Relaxed structures: HMnOCl

In HMnOCl, every Cl atom was replaced by F, Br or I. Each began in the structure of HMnOCl, and the atoms and the lattice relaxed within its symmetry.

HMnOCl (Cmc21), spin-polarized, relaxed in r2SCAN (VASP):
{"group": "Cmc2_1", "cell": {"a": 3.489, "b": 6.028, "c": 10.265}, "sites": [["Cl", "4a", 0, 0.3295, 0.3394], ["H", "4a", 0, 0.0024, 0.1725], ["Mn", "4a", 0, 0.3349, 0.0013], ["O", "4a", 0, 0.0018, 0.0777]]}

HMnOCl (Cmc21), spin-polarized, relaxed in PBEsol (VASP):
{"group": "Cmc2_1", "cell": {"a": 3.446, "b": 5.932, "c": 10.133}, "sites": [["Cl", "4a", 0, 0.3288, 0.337], ["H", "4a", 0, 0.0005, 0.175], ["Mn", "4a", 0, 0.3317, 0.0014], ["O", "4a", 0, 0.0006, 0.5776]]}

HMnOF (Cmc21), spin-polarized, relaxed in r2SCAN (VASP):
{"group": "Cmc2_1", "cell": {"a": 3.287, "b": 5.697, "c": 9.549}, "sites": [["F", "4a", 0, 0.1653, 0.3565], ["H", "4a", 0, 0.1658, 0.1786], ["Mn", "4a", 0, 0.4978, 0.9799], ["O", "4a", 0, 0.166, 0.076]]}

HMnOF (Cmc21), spin-polarized, relaxed in PBEsol (VASP):
{"group": "Cmc2_1", "cell": {"a": 3.264, "b": 5.634, "c": 9.433}, "sites": [["F", "4a", 0, 0.1619, 0.3506], ["H", "4a", 0, 0.1633, 0.1822], ["Mn", "4a", 0, 0.4943, 0.9824], ["O", "4a", 0, 0.1637, 0.0757]]}

HMnOBr (Cmc21), spin-polarized, relaxed in r2SCAN (VASP):
{"group": "Cmc2_1", "cell": {"a": 3.588, "b": 6.207, "c": 10.616}, "sites": [["Br", "4a", 0, 0.3327, 0.3377], ["H", "4a", 0, 0.0013, 0.6683], ["Mn", "4a", 0, 0.331, 0.0084], ["O", "4a", 0, 0.0015, 0.5766]]}

HMnOBr (Cmc21), spin-polarized, relaxed in PBEsol (VASP):
{"group": "Cmc2_1", "cell": {"a": 3.54, "b": 6.11, "c": 10.414}, "sites": [["Br", "4a", 0, 0.3291, 0.3347], ["H", "4a", 0, 0.0011, 0.1711], ["Mn", "4a", 0, 0.3321, 0.0092], ["O", "4a", 0, 0.0003, 0.0761]]}

HMnOI (Cmc21), spin-polarized, relaxed in PBEsol (VASP):
{"group": "Cmc2_1", "cell": {"a": 3.704, "b": 6.411, "c": 10.739}, "sites": [["H", "4a", 0, 0.0023, 0.1656], ["I", "4a", 0, 0.3287, 0.3329], ["Mn", "4a", 0, 0.3329, 0.0193], ["O", "4a", 0, 0.0015, 0.0733]]}

HMnOBr (Pmc21), held on the lattice of HMnOCl, spin-polarized, relaxed in r2SCAN (VASP):
{"group": "Pmc2_1", "cell": {"a": 3.489, "b": 6.028, "c": 10.263}, "sites": [["Br", "2a", 0, 0.3316, 0.3306], ["Br", "2b", 0.5, 0.1684, 0.8307], ["H", "2a", 0, 0.0007, 0.6732], ["H", "2b", 0.5, 0.4994, 0.1732], ["Mn", "2a", 0, 0.3315, 0.0088], ["Mn", "2b", 0.5, 0.1685, 0.5087], ["O", "2a", 0, 0.0011, 0.5784], ["O", "2b", 0.5, 0.4989, 0.0784]]}

HMnOBr (started in Pmc21), held on the lattice of HMnOCl, spin-polarized, relaxed in PBEsol (VASP):
{"group": "Cmc2_1", "cell": {"a": 3.446, "b": 5.931, "c": 10.135}, "sites": [["Br", "4a", 0, 0.329, 0.3284], ["H", "4a", 0, 0.0002, 0.1756], ["Mn", "4a", 0, 0.3311, 0.0093], ["O", "4a", 0, 0.001, 0.5778]]}
